Relaxed crystal structures

Cd2AsSe4F (P-3m1), relaxed in r2SCAN+rVV10:
{"group": "P-3m1", "cell": {"a": 3.726, "c": 15.03}, "sites": [["Cd", "2d", "1/3", "2/3", 0.4017], ["As", "1a", 0, 0, 0], ["Se", "2d", "1/3", "2/3", 0.1013], ["Se", "2d", "1/3", "2/3", 0.6958], ["F", "1b", 0, 0, 0.5]]}

Cd2AsSe4F (Pnnm), relaxed in r2SCAN+rVV10:
{"group": "Pnnm", "cell": {"a": 9.299, "b": 10.641, "c": 7.861}, "sites": [["As", "4g", 0.214, 0.2977, 0.5], ["Cd", "4e", 0, 0, 0.2448], ["Cd", "4g", 0.1645, 0.2987, 0], ["Se", "4g", -0.0079, 0.1907, 0.5], ["Se", "4g", 0.3749, 0.1323, 0.5], ["Se", "8h", 0.2074, 0.445, 0.271], ["F", "4g", 0.0684, 0.1128, 0]]}

AsF3 (P213), no spin, relaxed in r2SCAN+rVV10:
{"group": "P2_13", "cell": {"a": 6.581}, "sites": [["As", "4a", 0.1947, 0.1947, 0.1947], ["F", "12b", 0.6014, 0.2297, 0.0409]]}

Cd2AsSe4F (P1), relaxed in r2SCAN+rVV10:
{"group": "P1", "cell": {"a": 5.959, "b": 4.368, "c": 73.119, "alpha": 90.82, "beta": 89.73, "gamma": 90.11}, "sites": [["As", "1a", 0.209, 0, 0.0099], ["Se", "1a", 0.8356, 0.1227, 0.0008], ["Se", "1a", 0.973, 0.3902, 0.9747], ["Se", "1a", 0.3184, 0.6103, 0.9868], ["Se", "1a", 0.1108, 0.661, 0.0346], ["Se", "1a", 0.487, 0.6407, 0.0443], ["As", "1a", 0.4436, -0.0049, 0.0702], ["Se", "1a", 0.8345, 0.1332, 0.0713], ["As", "1a", -0.1864, 0.4895, 0.0973], ["Se", "1a", 0.4245, 0.6481, 0.0961], ["Se", "1a", -0.2349, 0.138, 0.1222], ["Se", "1a", -0.0752, 0.4534, 0.1451], ["Se", "1a", 0.3044, 0.3386, 0.1409], ["Se", "1a", 0.4074, 0.0209, 0.1654], ["As", "1a", 0.3422, 0.391, 0.1898], ["Se", "1a", -0.2725, 0.5499, 0.1939], ["As", "1a", -0.3228, -0.0854, 0.2193], ["Se", "1a", 0.2885, 0.042, 0.2154], ["Se", "1a", -0.0058, 0.5484, 0.2531], ["Se", "1a", 0.6122, 0.576, 0.2449], ["As", "1a", -0.0613, -0.1056, 0.2789], ["Se", "1a", 0.3222, 0.0429, 0.2833], ["Se", "1a", 0.8776, 0.5312, 0.3038], ["Se", "1a", 0.2226, 0.3206, 0.3106], ["Cd", "1a", 0.3871, 0.6854, 0.9487], ["Se", "1a", 0.6195, 0.183, 0.9511], ["Cd", "1a", 0.8548, 0.1784, 0.921], ["Se", "1a", 0.106, 0.6792, 0.9213], ["Cd", "1a", 0.3598, 0.6708, 0.8915], ["Se", "1a", 0.6093, 0.1714, 0.8911], ["Cd", "1a", 0.8621, 0.1638, 0.8614], ["Se", "1a", 0.1112, 0.6644, 0.8617], ["Cd", "1a", 0.3632, 0.6567, 0.8318], ["Se", "1a", 0.6124, 0.1573, 0.8317], ["Cd", "1a", 0.8652, 0.1496, 0.8019], ["Se", "1a", 0.1143, 0.6502, 0.802], ["Cd", "1a", 0.3665, 0.6425, 0.7722], ["Se", "1a", 0.6157, 0.1431, 0.7722], ["Cd", "1a", 0.8683, 0.1354, 0.7424], ["Se", "1a", 0.1175, 0.6359, 0.7425], ["Cd", "1a", 0.3697, 0.6283, 0.7127], ["Se", "1a", 0.6189, 0.1289, 0.7127], ["Cd", "1a", 0.8716, 0.1212, 0.683], ["Se", "1a", 0.1208, 0.6217, 0.6829], ["Cd", "1a", 0.3728, 0.614, 0.653], ["Se", "1a", 0.622, 0.1147, 0.6532], ["Cd", "1a", 0.8751, 0.107, 0.6235], ["Se", "1a", 0.1242, 0.6075, 0.6233], ["Cd", "1a", 0.3757, 0.5998, 0.5933], ["Se", "1a", 0.6249, 0.1005, 0.5938], ["Cd", "1a", 0.8791, 0.0928, 0.5642], ["Se", "1a", 0.1281, 0.5932, 0.5635], ["Cd", "1a", 0.3777, 0.5856, 0.5334], ["Se", "1a", 0.6267, 0.0864, 0.5347], ["Cd", "1a", 0.8834, 0.0789, 0.5054], ["Se", "1a", 0.1332, 0.5789, 0.5034], ["Cd", "1a", 0.3774, 0.5709, 0.4723], ["Se", "1a", 0.627, 0.0722, 0.4759], ["Cd", "1a", -0.0638, 0.0528, 0.4507], ["Se", "1a", 0.145, 0.5518, 0.4417], ["As", "1a", 0.5177, 0.7818, 0.411], ["F", "1a", 0.5859, -0.0297, 0.4318], ["F", "1a", 0.2912, 1.0193, 0.4065], ["F", "1a", 0.7034, 1.0207, 0.3997], ["As", "1a", 0.0701, 0.2367, 0.3753], ["F", "1a", 0.3312, 0.4257, 0.3739], ["F", "1a", 0.6464, -0.0905, 0.364], ["F", "1a", -0.0318, 0.5115, 0.3906], ["As", "1a", 0.5388, 0.7368, 0.3445], ["F", "1a", 0.9641, 0.4194, 0.3562], ["F", "1a", 0.6293, 1.0308, 0.3304], ["F", "1a", 0.2747, 0.9038, 0.3475]]}

Cd2AsSe4F (P1), relaxed in r2SCAN+rVV10:
{"group": "P1", "cell": {"a": 4.354, "b": 4.447, "c": 106.111, "alpha": 88.54, "beta": 89.32, "gamma": 90.75}, "sites": [["Se", "1a", 0.85, 0.822, 0.9848], ["As", "1a", 0.2106, 0.9438, 0.001], ["F", "1a", 0.3416, 0.2784, 0.9924], ["Se", "1a", 0.8599, 0.2498, 0.0133], ["Se", "1a", 0.881, 0.9532, 0.0316], ["As", "1a", 0.2592, 1.1827, 0.0457], ["F", "1a", 0.3759, 0.4649, 0.0346], ["Se", "1a", 0.9063, 0.5243, 0.0566], ["Se", "1a", 0.9056, 1.2568, 0.0757], ["As", "1a", 0.2899, 0.491, 0.0893], ["F", "1a", 0.4037, 0.7678, 0.078], ["Se", "1a", 0.9384, -0.1646, 0.1002], ["Se", "1a", 0.934, 0.5666, 0.1193], ["As", "1a", 0.3186, 0.8003, 0.1329], ["F", "1a", 0.4324, 0.0778, 0.1217], ["Se", "1a", 0.9706, 0.1455, 0.1439], ["Se", "1a", 0.9555, 0.8639, 0.1628], ["As", "1a", 0.347, 1.0859, 0.1764], ["F", "1a", 0.4587, 0.3744, 0.1656], ["Se", "1a", 1.0502, 0.461, 0.1881], ["Se", "1a", 0.8057, 1.1722, 0.2041], ["As", "1a", 0.1882, 1.1929, 0.2206], ["F", "1a", 0.2315, 0.5943, 0.2202], ["Se", "1a", 0.8096, 0.1659, 0.2373], ["Se", "1a", 1.0558, 0.8306, 0.2511], ["As", "1a", 0.3179, 1.0646, 0.2684], ["F", "1a", 0.4647, 0.3776, 0.2594], ["Se", "1a", 0.9553, 0.3754, 0.2795], ["Se", "1a", 0.9669, 1.0816, 0.2981], ["As", "1a", 0.3457, 1.3124, 0.312], ["F", "1a", 0.4627, 0.5925, 0.3009], ["Se", "1a", 0.9935, 0.6544, 0.3229], ["Se", "1a", 0.9931, 0.3853, 0.342], ["As", "1a", 0.3762, 0.6199, 0.3556], ["F", "1a", 0.4911, -0.1036, 0.3443], ["Se", "1a", 1.0241, -0.0371, 0.3665], ["Se", "1a", 1.0317, 0.6952, 0.3856], ["As", "1a", 0.4122, 0.9329, 0.3992], ["F", "1a", 0.5297, 0.2077, 0.3878], ["Se", "1a", 1.0655, 0.2773, 0.4102], ["Se", "1a", 1.1479, 1.0272, 0.4298], ["Cd", "1a", 0.6468, 1.2058, 0.4421], ["Se", "1a", 0.6238, 0.6796, 0.4561], ["Cd", "1a", 1.119, 0.6467, 0.4704], ["Se", "1a", 1.1162, 1.1405, 0.484], ["Cd", "1a", 0.612, 1.1353, 0.4983], ["Se", "1a", 0.6076, 0.6268, 0.5118], ["Cd", "1a", 1.1033, 0.6178, 0.5261], ["Se", "1a", 1.0993, 1.1096, 0.5397], ["Cd", "1a", 0.595, 1.101, 0.554], ["Se", "1a", 0.5909, 0.5928, 0.5675], ["Cd", "1a", 1.0867, 0.5842, 0.5818], ["Se", "1a", 1.0826, 1.0759, 0.5954], ["Cd", "1a", 0.5784, 1.0672, 0.6097], ["Se", "1a", 0.5743, 0.559, 0.6233], ["Cd", "1a", 1.0701, 0.5503, 0.6376], ["Se", "1a", 1.066, 1.042, 0.6511], ["Cd", "1a", 0.5618, 1.0333, 0.6654], ["Se", "1a", 0.5578, 0.525, 0.679], ["Cd", "1a", 1.0535, 0.5163, 0.6933], ["Se", "1a", 1.0495, 1.0081, 0.7068], ["Cd", "1a", 0.5452, 0.9993, 0.7211], ["Se", "1a", 0.5412, 0.491, 0.7347], ["Cd", "1a", 1.0369, 0.4823, 0.749], ["Se", "1a", 1.033, 0.974, 0.7625], ["Cd", "1a", 0.5287, 0.9653, 0.7768], ["Se", "1a", 0.5247, 0.457, 0.7904], ["Cd", "1a", 1.0204, 0.4482, 0.8047], ["Se", "1a", 1.0164, 0.9399, 0.8183], ["Cd", "1a", 0.5122, 0.9311, 0.8326], ["Se", "1a", 0.5082, 0.4228, 0.8461], ["Cd", "1a", 1.0039, 0.414, 0.8604], ["Se", "1a", 0.9998, 0.9057, 0.874], ["Cd", "1a", 0.4955, 0.8968, 0.8883], ["Se", "1a", 0.4918, 0.3885, 0.9018], ["Cd", "1a", 0.9878, 0.3796, 0.9161], ["Se", "1a", 0.9811, 0.8713, 0.9297], ["Cd", "1a", 0.4752, 0.8628, 0.944], ["Se", "1a", 0.4896, 0.3547, 0.9576], ["Cd", "1a", 0.9978, 0.3334, 0.9721]]}

Cd2AsSe4F (P21/m), relaxed in r2SCAN+rVV10:
{"group": "P2_1/m", "cell": {"a": 5.932, "b": 49.598, "c": 5.711, "beta": 89.24}, "sites": [["F", "4f", 0.0297, -0.0058, 0.2518], ["F", "4f", 0.4314, -0.0103, 0.7109], ["Cd", "4f", 0.7977, 0.0301, 0.0355], ["Cd", "4f", 0.2591, 0.0226, 0.5015], ["Se", "4f", 0.0462, 0.062, 0.285], ["Se", "4f", 0.5216, 0.0558, 0.7602], ["As", "4f", 0.2617, 0.084, 0.9752], ["Se", "4f", 0.5088, 0.1042, 0.2516], ["As", "4f", 0.7447, 0.1248, 0.9611], ["Se", "4f", 0.4599, 0.1499, 0.7485], ["Se", "4f", 0.96, 0.1486, 0.2546], ["Cd", "4f", 0.7154, 0.1833, 0.4872], ["Cd", "4f", 0.2185, 0.1828, 0.0026], ["Se", "4f", 0.3874, 0.2135, 0.331], ["Se", "4f", 0.8951, 0.2127, 0.8221], ["Se", "2e", 0.5755, 0.25, 0.1314], ["Se", "2e", 0.0808, 0.25, 0.6334]]}

Cd2AsSe4F (P21/m), relaxed in r2SCAN+rVV10:
{"group": "P2_1/m", "cell": {"a": 5.855, "b": 49.707, "c": 5.815, "beta": 89.4}, "sites": [["F", "4f", 0.6889, 0.0127, 0.4201], ["F", "4f", 0.2453, 0.0049, 1.0327], ["Cd", "4f", 0.4874, 0.0226, 0.7448], ["Cd", "4f", 0.9596, 0.0299, 0.1868], ["Se", "4f", 0.6926, 0.0622, 0.9607], ["Se", "4f", 0.2081, 0.0545, 0.4891], ["As", "4f", 0.9169, 0.083, 0.6548], ["Se", "4f", 0.1443, 0.1052, 0.9369], ["As", "4f", 0.3956, 0.1252, 0.6596], ["Se", "4f", 0.1106, 0.1497, 0.4395], ["Se", "4f", 0.6071, 0.1497, 0.9466], ["Cd", "4f", 0.3595, 0.1838, 0.18], ["Cd", "4f", 0.868, 0.1827, 0.6886], ["Se", "4f", 1.03, 0.2136, 1.0159], ["Se", "4f", 0.5419, 0.2128, 0.5105], ["Se", "2e", 0.2224, 0.25, 0.8228], ["Se", "2e", 0.7277, 0.25, 0.3225]]}

Cd2AsSe4F (P21), relaxed in r2SCAN+rVV10:
{"group": "P2_1", "cell": {"a": 5.672, "b": 4.321, "c": 65.726, "beta": 87.62}, "sites": [["As", "2a", 0.6663, 0.005, 0.0166], ["Se", "2a", 0.738, 0.3665, -0.0121], ["Se", "2a", -0.0185, 0.3525, 0.0556], ["Se", "2a", 0.5891, 0.3573, 0.0451], ["As", "2a", 0.8937, 0, 0.0839], ["Se", "2a", 1.2948, -0.1366, 0.0898], ["As", "2a", 0.2103, 0.502, 0.1183], ["Se", "2a", 0.8097, 0.3652, 0.1122], ["Se", "2a", 0.0957, -0.1512, 0.1461], ["Se", "2a", 0.4688, -0.0846, 0.16], ["As", "2a", 0.4464, 0.5645, 0.1893], ["Se", "2a", 0.8501, 0.4151, 0.1844], ["Se", "2a", 0.8731, 1.1152, 0.215], ["Se", "2a", 0.4904, -0.072, 0.2184], ["Cd", "2a", 0.2597, 0.1761, 0.2626], ["Se", "2a", 0.0319, 0.6769, 0.2546], ["Cd", "2a", 0.8154, 0.6803, 0.2905], ["Se", "2a", 0.55, 0.1802, 0.2919], ["Cd", "2a", 0.2877, 0.179, 0.3259], ["Se", "2a", 0.0251, 0.6791, 0.3258], ["Cd", "2a", 0.7776, 0.6787, 0.3609], ["Se", "2a", 0.5163, 0.1788, 0.3597], ["Cd", "2a", 0.2468, 0.182, 0.3928], ["Se", "2a", -0.0108, 0.6812, 0.3958], ["Cd", "2a", 0.7303, 0.6693, 0.4313], ["Se", "2a", 0.4839, 0.1704, 0.4266], ["Cd", "2a", 0.2779, 0.2259, 0.4619], ["F", "2a", -0.0471, 0.5719, 0.4577], ["F", "2a", 0.4523, 0.7077, 0.4641], ["Cd", "2a", 0.7366, 0.7136, 0.4864], ["F", "2a", 0.5536, 0.2126, 0.4875], ["F", "2a", 1.0471, 0.0748, 0.487]]}

Cd2AsSe4F (P1), relaxed in r2SCAN+rVV10:
{"group": "P1", "cell": {"a": 5.721, "b": 4.206, "c": 17.775, "alpha": 94.38, "beta": 79.97, "gamma": 90.33}, "sites": [["Cd", "1a", 0.983, 0, 0.0673], ["Se", "1a", 0.2362, 0.5047, 0.0876], ["Cd", "1a", 0.5394, 0.3982, 0.9607], ["Se", "1a", 0.8157, -0.103, 0.9404], ["Cd", "1a", 0.3862, 0.3766, 0.2144], ["F", "1a", 0.6955, 0.0962, 0.1611], ["Se", "1a", 0.3084, -0.0956, 0.3062], ["Se", "1a", 0.886, -0.1432, 0.3375], ["As", "1a", 0.9007, 0.2441, 0.4463], ["Se", "1a", 0.4881, 0.3805, 0.4732], ["As", "1a", 0.517, 0.784, 0.5796], ["Se", "1a", 0.9298, 0.9078, 0.5526], ["Se", "1a", 0.5353, 0.4685, 0.6881], ["Se", "1a", 0.1103, 0.5083, 0.7205], ["Cd", "1a", 0.096, 0.0299, 0.8124], ["F", "1a", 0.3666, 0.2751, 0.8647]]}

Cd2AsSe4F (P1), relaxed in r2SCAN+rVV10:
{"group": "P1", "cell": {"a": 5.685, "b": 4.345, "c": 81.839, "alpha": 90.15, "beta": 91.98, "gamma": 90.57}, "sites": [["Cd", "1a", 0.387, 0.678, 0.9529], ["Se", "1a", 0.6228, 0.1817, 0.9578], ["Se", "1a", 1.0041, 0.4423, 0.9812], ["Se", "1a", 0.3674, 0.6591, 0.9906], ["Se", "1a", 0.8799, 0.1626, 0.0048], ["As", "1a", 0.2782, 0.0392, 0.0119], ["Se", "1a", 0.2015, 0.6955, 0.0345], ["Se", "1a", 0.6043, 0.6923, 0.0426], ["As", "1a", 0.5584, 0.0444, 0.0655], ["Se", "1a", 0.966, 0.1885, 0.0689], ["As", "1a", 0.9223, 0.5493, 0.0919], ["Se", "1a", 0.5148, 0.6837, 0.0884], ["Se", "1a", 0.862, 0.1997, 0.1146], ["Se", "1a", 0.2582, 0.1929, 0.1239], ["As", "1a", 0.2274, 0.5421, 0.1472], ["Se", "1a", 0.6384, 0.6812, 0.1475], ["As", "1a", 0.6401, 1.0378, 0.1707], ["Se", "1a", 0.2323, 0.1906, 0.1706], ["Se", "1a", 0.6078, 0.6833, 0.1934], ["Se", "1a", 0.6221, 1.1908, 0.2281], ["Se", "1a", 0.8835, 0.9417, 0.2108], ["Se", "1a", 0.2705, 0.6741, 0.2511], ["As", "1a", 0.678, 0.8372, 0.2508], ["Se", "1a", 0.7011, 0.1938, 0.2741], ["As", "1a", 0.2905, 0.3234, 0.2744], ["Se", "1a", 0.9605, 0.6702, 0.307], ["Se", "1a", 0.3475, 0.6737, 0.2977], ["Se", "1a", 0.6366, 1.1773, 0.3332], ["As", "1a", 0.0408, 0.3219, 0.3298], ["Se", "1a", 0.107, 0.684, 0.3528], ["As", "1a", 0.7028, 0.8185, 0.3562], ["Se", "1a", 0.7738, 1.1718, 0.3791], ["Se", "1a", 0.3794, 1.1694, 0.3872], ["As", "1a", 0.4743, 0.8268, 0.4098], ["Se", "1a", 0.0823, 0.6932, 0.4168], ["Se", "1a", 0.5833, 0.2087, 0.4311], ["Se", "1a", 0.229, 0.4231, 0.4405], ["Se", "1a", -0.122, 0.6726, 0.4638], ["Cd", "1a", 0.643, 1.1686, 0.4678], ["Cd", "1a", 0.1041, 0.6615, 0.492], ["Se", "1a", 0.3666, 1.1653, 0.4925], ["Cd", "1a", 0.6259, 1.1653, 0.5198], ["Se", "1a", -0.1144, 0.6684, 0.5199], ["Cd", "1a", 0.1377, 0.6665, 0.5475], ["Se", "1a", 0.3965, 0.1697, 0.5471], ["Cd", "1a", 0.6543, 0.1678, 0.5744], ["Se", "1a", -0.0867, 0.6711, 0.5752], ["Cd", "1a", 0.1639, 0.6696, 0.6031], ["Se", "1a", 0.4217, 0.1727, 0.6016], ["Cd", "1a", 0.6903, 0.1729, 0.6281], ["Se", "1a", -0.0558, 0.6757, 0.6308], ["Cd", "1a", 0.2043, 0.6641, 0.6592], ["Se", "1a", 0.4466, 0.1678, 0.6551], ["Cd", "1a", 0.6527, 0.2256, 0.6833], ["F", "1a", -0.0215, 0.5651, 0.6802], ["F", "1a", 0.4761, 0.7045, 0.6852], ["Cd", "1a", 0.1929, 0.7134, 0.7033], ["F", "1a", 0.3779, 0.2112, 0.7041], ["F", "1a", -0.1188, 1.0673, 0.7032], ["Cd", "1a", 0.6653, 0.2178, 0.7244], ["F", "1a", 0.482, 0.7148, 0.7244], ["F", "1a", -0.0164, 0.5648, 0.7244], ["Cd", "1a", 0.2138, 0.7158, 0.7455], ["F", "1a", 0.3981, 0.2134, 0.7447], ["F", "1a", -0.0978, 1.0697, 0.7456], ["Cd", "1a", 0.6936, 0.2302, 0.7655], ["F", "1a", 0.0223, 0.57, 0.7685], ["F", "1a", 0.5148, 0.7089, 0.7636], ["Cd", "1a", 0.2693, 0.6715, 0.7896], ["Se", "1a", 0.5155, 0.1757, 0.7937], ["Cd", "1a", 0.7858, 0.1838, 0.8207], ["Se", "1a", 0.0369, 0.6862, 0.8179], ["Cd", "1a", 0.2848, 0.683, 0.8456], ["Se", "1a", 0.544, 0.1864, 0.8472], ["Cd", "1a", 0.8028, 0.1849, 0.8746], ["Se", "1a", 0.0608, 0.688, 0.8735], ["Cd", "1a", 0.3142, 0.6853, 0.9009], ["Se", "1a", 0.5741, 0.1889, 0.9018], ["Cd", "1a", 0.8227, 0.1913, 0.9297], ["Se", "1a", 0.0836, 0.6934, 0.9285]]}

Cd2AsSe4F (Pbcn), relaxed in r2SCAN+rVV10:
{"group": "Pbcn", "cell": {"a": 31.163, "b": 7.514, "c": 6.414}, "sites": [["Cd", "8d", 0.1013, 0.1214, 0.1154], ["Cd", "8d", 0.2025, 0.218, 0.8275], ["As", "8d", 0.0909, 0.3778, 0.5975], ["Se", "8d", 0.0506, 0.1409, 0.4581], ["Se", "8d", 0.0505, 0.3857, 0.9209], ["Se", "8d", 0.1729, 0.3449, 0.2033], ["Se", "8d", 0.2176, 0.1573, 0.4126], ["F", "8d", 0.1367, 0.1036, 0.7959]]}
